Relaxed structures from a DFT study of the Σ77 (8-23)[11-2] symmetric tilt grain boundary in fcc Ir

They can include metastable forms and reference structures, such as a clean host or a free molecule. Learned potentials proposed many of the starting structures, and made any amorphous part.

One form of the boundary (Ir112), relaxed in r2SCAN:
112
Lattice="4.7091 0 0 -1.5697 13.7741 0 0 0 25.1585" pbc="T T T"
Ir 2.757 2.231 0.147
Ir 1.971 4.832 0.382
Ir 1.19 7.366 0.697
Ir 0.375 9.918 0.941
Ir -0.4 12.535 1.067
Ir 0.389 1.416 1.233
Ir -0.375 4.038 1.469
Ir 3.573 6.581 1.785
Ir 2.713 9.128 2.05
Ir 1.958 11.743 2.176
Ir 2.746 0.587 2.29
Ir 1.975 3.235 2.51
Ir 1.231 5.776 2.914
Ir 0.342 8.342 3.278
Ir -0.413 10.938 3.361
Ir -1.191 13.541 3.416
Ir 4.262 2.408 3.557
Ir 3.63 4.956 3.912
Ir 2.69 7.537 4.314
Ir 1.937 10.186 4.409
Ir 1.147 12.803 4.45
Ir 1.881 1.628 4.511
Ir 4.24 0.897 5.728
Ir 0.284 3.546 5.728
Ir 1.954 5.245 5.728
Ir 0.116 6.923 5.728
Ir -0.445 9.474 5.728
Ir -1.234 12.059 5.728
Ir 1.881 1.628 6.945
Ir 1.937 10.186 7.048
Ir 1.147 12.803 7.007
Ir 2.69 7.537 7.143
Ir 3.63 4.956 7.545
Ir 4.262 2.408 7.9
Ir -1.191 13.541 8.041
Ir -0.413 10.938 8.096
Ir 0.342 8.342 8.179
Ir 1.231 5.776 8.542
Ir 1.975 3.235 8.946
Ir 2.746 0.587 9.166
Ir 1.958 11.743 9.281
Ir 2.713 9.128 9.406
Ir 3.573 6.581 9.671
Ir -0.375 4.038 9.987
Ir 0.389 1.416 10.224
Ir -0.4 12.535 10.389
Ir 0.375 9.918 10.516
Ir 1.19 7.366 10.759
Ir 1.971 4.832 11.075
Ir 2.757 2.231 11.31
Ir 1.961 13.355 11.491
Ir 2.73 10.729 11.636
Ir 3.525 8.156 11.876
Ir -0.385 5.618 12.16
Ir 0.409 3.045 12.4
Ir 1.178 0.419 12.545
Ir 0.382 11.543 12.726
Ir 1.169 8.942 12.961
Ir 1.95 6.409 13.277
Ir 2.764 3.856 13.52
Ir 3.539 1.239 13.647
Ir 2.751 12.359 13.812
Ir 3.514 9.736 14.049
Ir -0.433 7.193 14.364
Ir 0.427 4.646 14.63
Ir 1.181 2.031 14.755
Ir 0.393 13.188 14.87
Ir 1.165 10.539 15.09
Ir 1.908 7.998 15.494
Ir 3.553 2.836 15.94
Ir 2.798 5.432 15.857
Ir 4.331 0.233 15.995
Ir -1.123 11.366 16.136
Ir -0.491 8.818 16.491
Ir 0.45 6.237 16.893
Ir 1.993 0.972 17.029
Ir 1.203 3.588 16.988
Ir 1.258 12.146 17.091
Ir 4.373 1.715 18.308
Ir 3.584 4.3 18.308
Ir 3.023 6.851 18.308
Ir 1.185 8.53 18.308
Ir 2.855 10.229 18.308
Ir -1.1 12.877 18.308
Ir 1.258 12.146 19.525
Ir 1.993 0.972 19.586
Ir 1.203 3.588 19.627
Ir 0.45 6.237 19.722
Ir -0.491 8.818 20.124
Ir -1.123 11.366 20.479
Ir 4.331 0.233 20.62
Ir 3.553 2.836 20.675
Ir 2.798 5.432 20.758
Ir 1.908 7.998 21.122
Ir 1.165 10.539 21.525
Ir 0.393 13.188 21.746
Ir 1.181 2.031 21.86
Ir 0.427 4.646 21.985
Ir -0.433 7.193 22.251
Ir 3.514 9.736 22.566
Ir 2.751 12.359 22.803
Ir 3.539 1.239 22.969
Ir 2.764 3.856 23.095
Ir 1.95 6.409 23.339
Ir 1.169 8.942 23.654
Ir 0.382 11.543 23.889
Ir 1.178 0.419 24.071
Ir 0.409 3.045 24.216
Ir -0.385 5.618 24.455
Ir 3.525 8.156 24.739
Ir 2.73 10.729 24.979
Ir 1.961 13.355 25.124

One form of the boundary (Ir110), relaxed in r2SCAN:
110
Lattice="4.7091 0 0 -1.5697 13.7741 0 0 0 24.7736" pbc="T T T"
Ir 2.757 2.277 0.177
Ir 2.016 4.879 0.337
Ir 1.1 7.305 0.847
Ir 0.359 9.903 0.944
Ir -0.396 12.54 1.055
Ir 0.387 1.475 1.257
Ir -0.358 4.106 1.463
Ir 3.434 6.533 1.965
Ir 2.706 9.125 2.057
Ir 1.957 11.756 2.144
Ir 2.761 0.633 2.263
Ir 1.991 3.354 2.523
Ir 1.064 5.722 3.278
Ir 0.343 8.337 3.274
Ir -0.416 10.952 3.31
Ir -1.193 13.59 3.372
Ir 4.289 2.515 3.65
Ir 3.398 4.916 4.282
Ir 2.692 7.576 4.326
Ir 1.92 10.222 4.353
Ir 1.134 12.836 4.382
Ir 1.892 1.696 4.454
Ir 4.255 0.86 5.647
Ir 0.95 4.098 5.647
Ir 0.298 6.807 5.647
Ir -0.463 9.446 5.647
Ir -1.226 12.082 5.647
Ir 1.892 1.696 6.841
Ir 1.92 10.222 6.941
Ir 1.134 12.836 6.913
Ir 3.398 4.916 7.013
Ir 2.692 7.576 6.969
Ir 4.289 2.515 7.645
Ir -1.193 13.59 7.923
Ir 1.064 5.722 8.016
Ir 0.343 8.337 8.021
Ir -0.416 10.952 7.985
Ir 1.991 3.354 8.772
Ir 2.761 0.633 9.032
Ir 2.706 9.125 9.237
Ir 1.957 11.756 9.151
Ir 3.434 6.533 9.33
Ir -0.358 4.106 9.831
Ir 0.387 1.475 10.038
Ir -0.396 12.54 10.24
Ir 1.1 7.305 10.448
Ir 0.359 9.903 10.351
Ir 2.016 4.879 10.957
Ir 2.757 2.277 11.117
Ir 1.965 13.34 11.339
Ir 2.728 10.7 11.477
Ir 3.464 8.101 11.604
Ir -0.325 5.673 12.078
Ir 0.412 3.074 12.204
Ir 1.175 0.434 12.342
Ir 0.382 11.497 12.564
Ir 1.124 8.895 12.724
Ir 2.039 6.469 13.234
Ir 2.78 3.871 13.33
Ir 3.535 1.235 13.441
Ir 2.752 12.299 13.644
Ir 3.498 9.668 13.85
Ir 0.433 4.649 14.444
Ir -0.295 7.242 14.352
Ir 1.183 2.018 14.531
Ir 0.378 13.141 14.65
Ir 1.149 10.421 14.909
Ir 3.556 2.822 15.696
Ir 2.797 5.437 15.66
Ir 2.076 8.052 15.665
Ir 4.332 0.185 15.759
Ir -1.149 11.26 16.036
Ir 1.219 3.552 16.74
Ir 0.448 6.198 16.713
Ir -0.258 8.858 16.668
Ir 2.006 0.938 16.769
Ir 1.248 12.078 16.84
Ir 4.366 1.693 18.034
Ir 3.603 4.328 18.034
Ir 2.842 6.967 18.034
Ir 2.19 9.676 18.034
Ir -1.116 12.914 18.034
Ir 1.248 12.078 19.228
Ir 2.006 0.938 19.299
Ir 1.219 3.552 19.328
Ir 0.448 6.198 19.356
Ir -0.258 8.858 19.4
Ir -1.149 11.26 20.032
Ir 4.332 0.185 20.309
Ir 3.556 2.822 20.372
Ir 2.797 5.437 20.408
Ir 2.076 8.052 20.403
Ir 1.149 10.421 21.159
Ir 0.378 13.141 21.418
Ir 1.183 2.018 21.537
Ir 0.433 4.649 21.624
Ir -0.295 7.242 21.717
Ir 3.498 9.668 22.218
Ir 2.752 12.299 22.424
Ir 3.535 1.235 22.627
Ir 2.78 3.871 22.738
Ir 2.039 6.469 22.834
Ir 1.124 8.895 23.344
Ir 0.382 11.497 23.504
Ir 1.175 0.434 23.726
Ir 0.412 3.074 23.864
Ir -0.325 5.673 23.99
Ir 3.464 8.101 24.464
Ir 2.728 10.7 24.591
Ir 1.965 13.34 24.729

One form of the boundary (Ir108), relaxed in r2SCAN:
108
Lattice="4.7091 0 0 -1.5697 13.7741 0 0 0 24.3375" pbc="T T T"
Ir 1.938 9.169 0.125
Ir 1.171 11.74 0.366
Ir 1.942 0.502 0.564
Ir 1.165 3.059 0.747
Ir 0.394 5.673 0.918
Ir -0.415 8.348 1.161
Ir -1.189 10.964 1.451
Ir 2.726 13.468 1.732
Ir 3.515 2.254 1.853
Ir 2.76 4.863 1.977
Ir 1.943 7.56 2.216
Ir 1.168 10.148 2.533
Ir 0.375 12.66 2.93
Ir 1.166 1.46 3.057
Ir 0.386 4.042 3.114
Ir -0.398 6.702 3.245
Ir 3.518 9.374 3.616
Ir 2.711 11.833 4.026
Ir 3.514 0.685 4.105
Ir 2.733 3.301 4.145
Ir 1.913 5.905 4.206
Ir 1.104 8.541 4.601
Ir 0.372 2.518 5.42
Ir -0.422 5.131 5.438
Ir -0.432 13.64 5.406
Ir 3.422 7.647 5.471
Ir 0.31 10.937 5.606
Ir 3.534 0.661 6.734
Ir 2.742 3.262 6.711
Ir 1.926 5.852 6.679
Ir 2.724 11.748 6.78
Ir 3.57 9.273 7.293
Ir -0.382 6.64 7.637
Ir 0.397 3.99 7.74
Ir 1.184 1.399 7.793
Ir 0.368 12.583 7.816
Ir 1.218 10.068 8.218
Ir 1.955 7.499 8.635
Ir 2.779 4.799 8.891
Ir 3.541 2.196 8.996
Ir 2.737 13.405 9.106
Ir -1.149 10.907 9.392
Ir -0.378 8.309 9.672
Ir 0.418 5.609 9.954
Ir 1.197 3.002 10.094
Ir 1.962 0.421 10.233
Ir 1.198 11.682 10.492
Ir 1.974 9.115 10.711
Ir 2.764 6.445 10.992
Ir 3.552 3.787 11.221
Ir 4.322 1.221 11.379
Ir -1.156 12.488 11.622
Ir -0.388 9.914 11.802
Ir 0.407 7.284 12.03
Ir 1.201 4.605 12.294
Ir 1.968 2.035 12.535
Ir 1.198 13.272 12.733
Ir 1.974 10.715 12.916
Ir 2.745 8.102 13.087
Ir 3.555 5.426 13.33
Ir 4.329 2.81 13.62
Ir 0.413 0.306 13.9
Ir -0.376 11.52 14.022
Ir 0.379 8.911 14.146
Ir 1.196 6.214 14.385
Ir 1.971 3.626 14.702
Ir 2.764 1.114 15.099
Ir 1.973 12.314 15.226
Ir 2.753 9.732 15.282
Ir 3.538 7.072 15.414
Ir -0.379 4.4 15.785
Ir 0.429 1.941 16.194
Ir 0.406 10.473 16.314
Ir -0.375 13.089 16.273
Ir 1.227 7.869 16.375
Ir 2.035 5.233 16.769
Ir 3.571 0.134 17.574
Ir -0.282 6.127 17.639
Ir 3.562 8.643 17.607
Ir 2.768 11.256 17.588
Ir 2.83 2.838 17.775
Ir 1.214 7.922 18.847
Ir 0.416 2.026 18.949
Ir 0.397 10.512 18.88
Ir -0.394 13.113 18.903
Ir -0.43 4.501 19.462
Ir 3.521 7.134 19.805
Ir 2.743 9.784 19.908
Ir 2.771 1.191 19.985
Ir 1.955 12.375 19.961
Ir 1.921 3.706 20.387
Ir 1.185 6.275 20.804
Ir 0.361 8.975 21.06
Ir -0.401 11.579 21.164
Ir 0.402 0.369 21.275
Ir 4.288 2.867 21.561
Ir 3.517 5.465 21.841
Ir 2.721 8.165 22.123
Ir 1.942 10.772 22.263
Ir 1.177 13.353 22.402
Ir 1.941 2.093 22.661
Ir 1.165 4.659 22.88
Ir 0.375 7.329 23.161
Ir -0.413 9.988 23.39
Ir -1.182 12.554 23.547
Ir 4.295 1.287 23.79
Ir 3.528 3.861 23.971
Ir 2.732 6.49 24.198

One form of the boundary (Ir212), relaxed in r2SCAN:
212
Lattice="9.4182 0 0 3.1394 13.7741 0 0 0 23.898" pbc="T T T"
Ir 3.129 0.905 0.07
Ir 7.823 0.933 0.102
Ir 2.352 3.499 0.35
Ir 7.039 3.503 0.374
Ir 1.55 6.078 0.549
Ir 6.264 6.081 0.546
Ir 10.197 8.647 0.702
Ir 5.483 8.66 0.682
Ir 4.702 11.228 0.862
Ir 9.404 11.244 0.888
Ir 0.791 0.087 1.093
Ir 5.484 0.108 1.15
Ir 9.414 2.72 1.4
Ir 4.718 2.683 1.488
Ir 3.892 5.263 1.698
Ir 8.605 5.266 1.681
Ir 3.14 7.843 1.825
Ir 7.833 7.834 1.807
Ir 7.068 10.44 1.937
Ir 11.774 10.421 1.934
Ir 6.258 13.089 2.18
Ir 10.985 13.089 2.156
Ir 2.353 1.886 2.569
Ir 7.071 1.875 2.599
Ir 6.254 4.442 2.919
Ir 1.536 4.463 2.887
Ir 5.485 7.031 3.013
Ir 10.184 7.034 3.01
Ir 4.713 9.628 3.079
Ir 9.396 9.613 3.068
Ir 3.922 12.249 3.187
Ir 8.585 12.267 3.237
Ir 9.492 1.063 3.457
Ir 4.652 1.012 3.598
Ir 3.848 3.649 3.901
Ir 8.666 3.677 3.909
Ir 3.117 6.282 4.068
Ir 7.821 6.265 4.068
Ir 2.329 8.875 4.108
Ir 7.047 8.882 4.112
Ir 10.916 11.478 4.142
Ir 6.215 11.503 4.181
Ir 1.566 2.76 5.104
Ir 7.957 1.653 5.394
Ir 5.674 2.635 5.381
Ir 5.414 5.407 5.384
Ir 10.177 5.493 5.384
Ir 4.691 8.097 5.387
Ir 9.399 8.134 5.394
Ir 3.88 10.71 5.376
Ir 8.618 10.733 5.388
Ir 3.02 13.227 5.379
Ir 9.313 13.578 5.376
Ir 2.353 0.275 6.144
Ir 6.264 11.476 6.589
Ir 10.941 11.482 6.622
Ir 3.126 6.273 6.713
Ir 7.845 6.256 6.702
Ir 2.344 8.878 6.669
Ir 7.074 8.881 6.668
Ir 3.834 3.661 6.862
Ir 8.71 3.684 6.865
Ir 4.707 1.052 7.192
Ir 9.546 1.126 7.293
Ir 8.621 12.27 7.536
Ir 3.947 12.256 7.56
Ir 4.728 9.623 7.686
Ir 9.423 9.624 7.71
Ir 5.502 7.039 7.761
Ir 10.198 7.042 7.763
Ir 6.281 4.448 7.859
Ir 1.568 4.487 7.957
Ir 7.127 1.891 8.17
Ir 2.402 1.901 8.266
Ir 6.288 13.098 8.578
Ir 11.014 13.096 8.617
Ir 2.386 10.433 8.835
Ir 7.097 10.438 8.841
Ir 3.157 7.849 8.956
Ir 7.851 7.84 8.973
Ir 3.931 5.265 9.075
Ir 8.619 5.273 9.09
Ir 4.744 2.699 9.314
Ir 9.456 2.724 9.38
Ir 5.518 0.123 9.609
Ir 0.811 0.089 9.687
Ir 4.725 11.239 9.904
Ir 9.438 11.26 9.882
Ir 5.511 8.67 10.092
Ir 10.215 8.666 10.101
Ir 1.573 6.084 10.221
Ir 6.285 6.09 10.235
Ir 2.379 3.514 10.433
Ir 7.073 3.513 10.394
Ir 3.16 0.905 10.712
Ir 7.849 0.933 10.672
Ir 11.789 12.043 10.972
Ir 7.082 12.055 10.971
Ir 3.164 9.443 11.193
Ir 7.866 9.468 11.228
Ir 3.931 6.884 11.355
Ir 8.65 6.902 11.381
Ir 4.719 4.325 11.501
Ir 9.427 4.341 11.525
Ir 5.505 1.73 11.743
Ir 0.794 1.735 11.756
Ir 9.428 12.869 12.019
Ir 4.735 12.841 12.051
Ir 5.519 10.271 12.323
Ir 10.206 10.275 12.299
Ir 6.293 7.693 12.495
Ir 11.007 7.696 12.498
Ir 7.075 5.114 12.631
Ir 2.361 5.127 12.651
Ir 3.154 2.53 12.837
Ir 7.856 2.546 12.811
Ir 11.767 13.687 13.042
Ir 7.074 13.666 13.099
Ir 3.144 11.054 13.349
Ir 7.84 11.091 13.437
Ir 3.953 8.508 13.63
Ir 8.666 8.511 13.647
Ir 4.725 5.94 13.756
Ir 9.418 5.932 13.774
Ir 5.49 3.334 13.886
Ir 0.783 3.353 13.883
Ir 1.573 0.685 14.105
Ir 6.3 0.686 14.129
Ir 5.487 11.899 14.547
Ir 10.205 11.888 14.518
Ir 11.022 9.311 14.836
Ir 6.304 9.332 14.868
Ir 7.845 4.146 15.028
Ir 3.161 4.162 15.017
Ir 2.374 6.74 14.959
Ir 7.073 6.743 14.962
Ir 8.636 1.525 15.136
Ir 3.973 1.507 15.186
Ir 3.065 12.711 15.406
Ir 7.906 12.762 15.547
Ir 8.71 10.125 15.85
Ir 3.892 10.097 15.858
Ir 4.736 7.509 16.017
Ir 9.441 7.492 16.017
Ir 1.642 2.296 16.091
Ir 6.343 2.272 16.13
Ir 5.511 4.892 16.061
Ir 10.229 4.899 16.057
Ir 10.992 11.014 17.053
Ir 3.245 0.196 17.325
Ir 9.538 0.547 17.328
Ir 3.94 3.041 17.337
Ir 8.677 3.064 17.325
Ir 3.159 5.641 17.343
Ir 7.867 5.677 17.336
Ir 2.38 8.282 17.333
Ir 7.143 8.367 17.333
Ir 6.884 11.139 17.33
Ir 4.601 12.121 17.343
Ir 10.204 13.499 18.093
Ir 6.294 2.298 18.538
Ir 1.616 2.292 18.571
Ir 5.484 4.894 18.617
Ir 10.214 4.897 18.618
Ir 4.712 7.518 18.651
Ir 9.431 7.501 18.662
Ir 3.848 10.09 18.814
Ir 8.724 10.114 18.811
Ir 7.85 12.722 19.141
Ir 3.012 12.648 19.242
Ir 3.937 1.504 19.485
Ir 8.61 1.518 19.509
Ir 7.83 4.151 19.635
Ir 3.135 4.15 19.659
Ir 2.36 6.732 19.712
Ir 7.056 6.736 19.71
Ir 6.277 9.326 19.808
Ir 10.99 9.287 19.906
Ir 5.431 11.883 20.119
Ir 10.156 11.874 20.215
Ir 6.27 0.676 20.527
Ir 1.543 0.678 20.566
Ir 5.461 3.336 20.79
Ir 10.172 3.341 20.784
Ir 4.707 5.934 20.922
Ir 9.4 5.925 20.905
Ir 3.938 8.501 21.039
Ir 8.627 8.509 21.024
Ir 3.102 11.05 21.329
Ir 7.814 11.075 21.263
Ir 7.039 13.651 21.558
Ir 11.747 13.685 21.636
Ir 3.119 2.514 21.831
Ir 7.832 2.535 21.853
Ir 7.047 5.104 22.041
Ir 2.343 5.108 22.05
Ir 6.272 7.684 22.184
Ir 10.985 7.69 22.17
Ir 5.485 10.261 22.343
Ir 10.179 10.26 22.382
Ir 4.709 12.841 22.621
Ir 9.398 12.869 22.661
Ir 0.768 1.731 22.921
Ir 5.476 1.719 22.92
Ir 9.393 4.331 23.142
Ir 4.692 4.306 23.177
Ir 3.908 6.872 23.33
Ir 8.627 6.89 23.304
Ir 3.131 9.433 23.474
Ir 7.839 9.45 23.45
Ir 7.053 12.044 23.692
Ir 11.764 12.039 23.705

One form of the boundary (Ir108), relaxed in r2SCAN:
108
Lattice="4.7091 0 0 -1.5697 13.7741 0 0 0 24.2893" pbc="T T T"
Ir 3.136 11.621 0.132
Ir 3.929 0.439 0.36
Ir 3.149 3.049 0.539
Ir 2.36 5.639 0.737
Ir 1.576 8.227 0.918
Ir 0.766 10.81 1.213
Ir -0.005 13.421 1.475
Ir 0.827 2.223 1.644
Ir 0.028 4.843 1.821
Ir -0.79 7.445 2.036
Ir 3.088 10.005 2.335
Ir 2.339 12.622 2.583
Ir 3.215 1.438 2.768
Ir 2.423 4.03 2.941
Ir 1.554 6.623 3.112
Ir 0.715 9.17 3.346
Ir -0.066 11.798 3.613
Ir 0.859 0.636 3.909
Ir 0.075 3.265 3.981
Ir 3.918 5.826 4.178
Ir 2.936 8.316 4.633
Ir 2.181 10.958 4.775
Ir 1.67 13.62 4.983
Ir 2.594 2.469 5.136
Ir 1.638 5.127 5.264
Ir 0.575 7.539 5.536
Ir -0.213 10.122 5.583
Ir 1.36 0.652 6.604
Ir 0.572 3.235 6.557
Ir 0.853 12.014 6.875
Ir 1.809 9.356 7.003
Ir 2.455 6.733 7.157
Ir 2.966 4.071 7.365
Ir 3.721 1.429 7.507
Ir 3.133 12.713 7.962
Ir 0.074 7.523 8.231
Ir -0.709 10.152 8.158
Ir 0.719 4.91 8.527
Ir 1.5 2.283 8.794
Ir 0.769 13.51 9.028
Ir 1.638 10.917 9.199
Ir 2.43 8.325 9.371
Ir 3.123 5.735 9.556
Ir 3.873 3.118 9.805
Ir -0.005 0.558 10.104
Ir -0.757 11.73 10.319
Ir 0.042 9.11 10.496
Ir 0.78 6.534 10.664
Ir 1.55 3.923 10.927
Ir 2.361 1.34 11.221
Ir 1.575 12.526 11.403
Ir 2.364 9.936 11.601
Ir 3.144 7.326 11.78
Ir 3.921 4.734 12.007
Ir 0.003 2.153 12.277
Ir -0.79 13.335 12.504
Ir -0.009 10.725 12.684
Ir 0.779 8.135 12.882
Ir 1.564 5.547 13.063
Ir 2.374 2.964 13.358
Ir 3.144 0.353 13.62
Ir 2.313 11.551 13.788
Ir 3.111 8.931 13.965
Ir 3.929 6.329 14.18
Ir 0.051 3.769 14.479
Ir 0.801 1.152 14.728
Ir -0.075 12.336 14.913
Ir 0.717 9.745 15.085
Ir 1.586 7.151 15.257
Ir 2.424 4.604 15.491
Ir 3.205 1.977 15.758
Ir 3.064 10.509 16.126
Ir 2.28 13.138 16.054
Ir -0.778 7.948 16.323
Ir 0.204 5.458 16.778
Ir 0.959 2.816 16.92
Ir 1.47 0.154 17.127
Ir 0.545 11.305 17.281
Ir 1.502 8.647 17.409
Ir 3.352 3.653 17.727
Ir 2.564 6.235 17.681
Ir 2.567 10.54 18.702
Ir 1.779 13.122 18.748
Ir 2.286 1.76 19.02
Ir 1.33 4.418 19.148
Ir 0.685 7.041 19.302
Ir 0.174 9.704 19.509
Ir -0.581 12.345 19.651
Ir 0.006 1.061 20.106
Ir 3.849 3.622 20.303
Ir 3.065 6.251 20.375
Ir 2.42 8.864 20.671
Ir 1.64 11.491 20.938
Ir 2.371 0.264 21.172
Ir 1.502 2.858 21.344
Ir 0.71 5.449 21.516
Ir 0.016 8.039 21.701
Ir -0.734 10.656 21.95
Ir 3.144 13.216 22.249
Ir 3.896 2.044 22.464
Ir 3.098 4.664 22.641
Ir 2.36 7.241 22.809
Ir 1.589 9.852 23.071
Ir 0.779 12.434 23.366
Ir 1.564 1.248 23.547
Ir 0.776 3.838 23.745
Ir -0.005 6.448 23.925
Ir -0.782 9.04 24.152

The cleaved cell (Ir108), relaxed in r2SCAN:
108
Lattice="4.7091 0 0 -1.5697 13.7741 0 0 0 37.3375" pbc="T T F"
Ir 1.934 5.742 6.98
Ir 2.727 3.203 7.198
Ir 3.493 0.642 7.4
Ir 2.709 11.837 7.613
Ir 3.507 9.27 7.805
Ir -0.394 6.62 7.919
Ir 0.381 3.988 8.024
Ir 1.166 1.414 8.238
Ir 0.378 12.62 8.438
Ir 1.174 10.037 8.68
Ir 1.953 7.475 8.906
Ir 2.796 4.848 9.232
Ir 3.593 2.229 9.468
Ir 2.793 13.449 9.681
Ir -1.136 10.876 9.869
Ir -0.367 8.235 10.053
Ir 0.421 5.632 10.302
Ir 1.207 3.042 10.502
Ir 1.982 0.459 10.742
Ir 1.196 11.672 10.966
Ir 1.972 9.062 11.127
Ir 2.757 6.433 11.364
Ir 3.55 3.819 11.595
Ir 4.333 1.25 11.847
Ir -1.158 12.471 12.06
Ir -0.386 9.873 12.219
Ir 0.407 7.261 12.428
Ir 1.19 4.63 12.677
Ir 1.974 2.063 12.95
Ir 1.197 13.283 13.181
Ir 1.976 10.701 13.335
Ir 2.746 8.091 13.494
Ir 3.544 5.44 13.741
Ir 4.328 2.835 14.055
Ir 0.413 0.326 14.353
Ir -0.375 11.516 14.456
Ir 0.384 8.89 14.569
Ir 1.188 6.218 14.799
Ir 1.966 3.643 15.115
Ir 2.762 1.121 15.515
Ir 1.973 12.308 15.643
Ir 2.756 9.724 15.707
Ir 3.53 7.075 15.835
Ir -0.386 4.421 16.193
Ir 0.42 1.959 16.617
Ir 0.411 10.47 16.738
Ir -0.372 13.088 16.7
Ir 1.221 7.869 16.801
Ir 2.031 5.239 17.197
Ir 3.572 0.151 18.01
Ir 3.563 8.637 18.031
Ir 2.776 11.255 18.02
Ir -0.288 6.128 18.062
Ir 2.812 2.854 18.238
Ir 1.22 7.914 19.27
Ir 0.406 10.506 19.3
Ir -0.39 13.113 19.329
Ir 0.413 2.031 19.369
Ir -0.427 4.518 19.894
Ir 3.523 7.132 20.23
Ir 2.75 9.779 20.329
Ir 2.771 1.191 20.434
Ir 1.961 12.371 20.38
Ir 1.922 3.723 20.794
Ir 1.18 6.281 21.235
Ir 0.366 8.965 21.483
Ir -0.4 11.574 21.589
Ir 0.392 0.377 21.7
Ir 4.29 2.893 21.995
Ir 3.512 5.474 22.283
Ir 2.725 8.136 22.55
Ir 1.95 10.742 22.689
Ir 1.177 13.35 22.814
Ir 1.946 2.121 23.041
Ir 1.162 4.682 23.319
Ir 0.373 7.327 23.603
Ir -0.41 9.966 23.818
Ir -1.183 12.553 23.961
Ir 4.304 1.317 24.199
Ir 3.521 3.89 24.432
Ir 2.731 6.49 24.666
Ir 1.945 9.133 24.905
Ir 1.168 11.726 25.089
Ir 1.956 0.537 25.273
Ir 1.167 3.092 25.519
Ir 0.383 5.681 25.755
Ir -0.41 8.296 25.972
Ir -1.191 10.918 26.192
Ir 2.741 13.499 26.383
Ir 3.526 2.296 26.61
Ir 2.746 4.907 26.837
Ir 1.958 7.504 27.044
Ir 1.173 10.106 27.274
Ir 0.411 12.716 27.467
Ir 1.198 1.513 27.673
Ir 0.425 4.087 27.874
Ir -0.376 6.711 28.108
Ir 3.491 9.331 28.43
Ir 2.722 11.884 28.66
Ir 3.495 0.696 28.899
Ir 2.711 3.27 29.106
Ir 1.916 5.845 29.327
Ir 1.14 8.492 29.42
Ir 0.347 11.11 29.539
Ir -0.452 13.681 29.726
Ir 0.328 2.494 29.937
Ir -0.447 5.064 30.142
Ir 3.467 7.606 30.357

The cleaved cell (Ir108), relaxed in r2SCAN:
108
Lattice="4.7091 0 0 -1.5697 13.7741 0 0 0 37.3375" pbc="T T F"
Ir 1.086 6.806 6.595
Ir 3.473 7.522 7.485
Ir -0.36 4.968 7.74
Ir 0.381 2.417 8.007
Ir -0.426 13.615 8.226
Ir 0.365 11.049 8.413
Ir 1.162 8.52 8.451
Ir 1.996 5.745 8.684
Ir 2.77 3.208 8.865
Ir 3.53 0.634 9.059
Ir 2.75 11.826 9.292
Ir 3.515 9.253 9.544
Ir -0.358 6.635 9.84
Ir 0.46 4.018 10.062
Ir 1.233 1.44 10.286
Ir 0.441 12.639 10.477
Ir 1.195 10.032 10.664
Ir 1.98 7.443 10.891
Ir 2.783 4.841 11.108
Ir 3.562 2.235 11.347
Ir 2.768 13.429 11.565
Ir -1.166 10.848 11.757
Ir -0.383 8.233 11.964
Ir 0.413 5.612 12.202
Ir 1.211 3.029 12.433
Ir 1.985 0.456 12.659
Ir 1.197 11.682 12.888
Ir 1.968 9.069 13.044
Ir 2.765 6.427 13.276
Ir 3.564 3.813 13.54
Ir 4.34 1.248 13.753
Ir -1.155 12.476 13.982
Ir -0.383 9.881 14.137
Ir 0.407 7.263 14.352
Ir 1.2 4.632 14.612
Ir 1.979 2.059 14.9
Ir 1.203 13.283 15.128
Ir 1.982 10.681 15.256
Ir 2.752 8.067 15.418
Ir 3.555 5.427 15.661
Ir 4.333 2.825 15.966
Ir 0.416 0.313 16.262
Ir -0.374 11.51 16.367
Ir 0.384 8.893 16.487
Ir 1.196 6.216 16.721
Ir 1.975 3.638 17.052
Ir 2.768 1.114 17.443
Ir 2.763 9.719 17.629
Ir 1.984 12.301 17.574
Ir 3.541 7.066 17.758
Ir -0.375 4.41 18.123
Ir 0.42 1.947 18.539
Ir -0.363 13.08 18.623
Ir 1.233 7.861 18.72
Ir 0.42 10.461 18.658
Ir 2.04 5.237 19.12
Ir 3.582 0.14 19.921
Ir 3.568 8.63 19.946
Ir 2.783 11.25 19.933
Ir -0.28 6.124 19.983
Ir 2.839 2.836 20.121
Ir 1.218 7.912 21.19
Ir 0.407 10.499 21.22
Ir -0.382 13.108 21.248
Ir 0.415 2.026 21.303
Ir -0.431 4.509 21.811
Ir 3.526 7.133 22.153
Ir 2.75 9.77 22.252
Ir 1.964 12.358 22.315
Ir 2.775 1.186 22.36
Ir 1.922 3.715 22.722
Ir 1.185 6.265 23.145
Ir 0.378 8.956 23.398
Ir -0.389 11.573 23.489
Ir 0.409 0.379 23.595
Ir 4.293 2.901 23.915
Ir 3.514 5.49 24.203
Ir 2.733 8.139 24.477
Ir 1.957 10.739 24.62
Ir 1.187 13.343 24.751
Ir 1.952 2.115 24.979
Ir 1.168 4.685 25.261
Ir 0.381 7.306 25.529
Ir -0.403 9.94 25.735
Ir -1.173 12.532 25.872
Ir 4.314 1.302 26.11
Ir 3.525 3.874 26.338
Ir 2.739 6.483 26.589
Ir 1.949 9.12 26.817
Ir 1.175 11.728 26.99
Ir 1.97 0.544 27.186
Ir 1.186 3.095 27.419
Ir 0.404 5.675 27.673
Ir -0.369 8.316 27.868
Ir -1.156 10.937 28.063
Ir 2.785 13.491 28.248
Ir 3.559 2.31 28.487
Ir 2.724 4.925 28.805
Ir 1.943 7.487 29.061
Ir 1.141 10.099 29.279
Ir 0.353 12.671 29.488
Ir 1.14 1.457 29.711
Ir 0.377 4.075 29.804
Ir -0.436 6.709 29.925
Ir 3.469 9.3 30.112
Ir 2.677 11.905 30.324
Ir 3.488 0.683 30.531
Ir 2.715 3.206 30.742
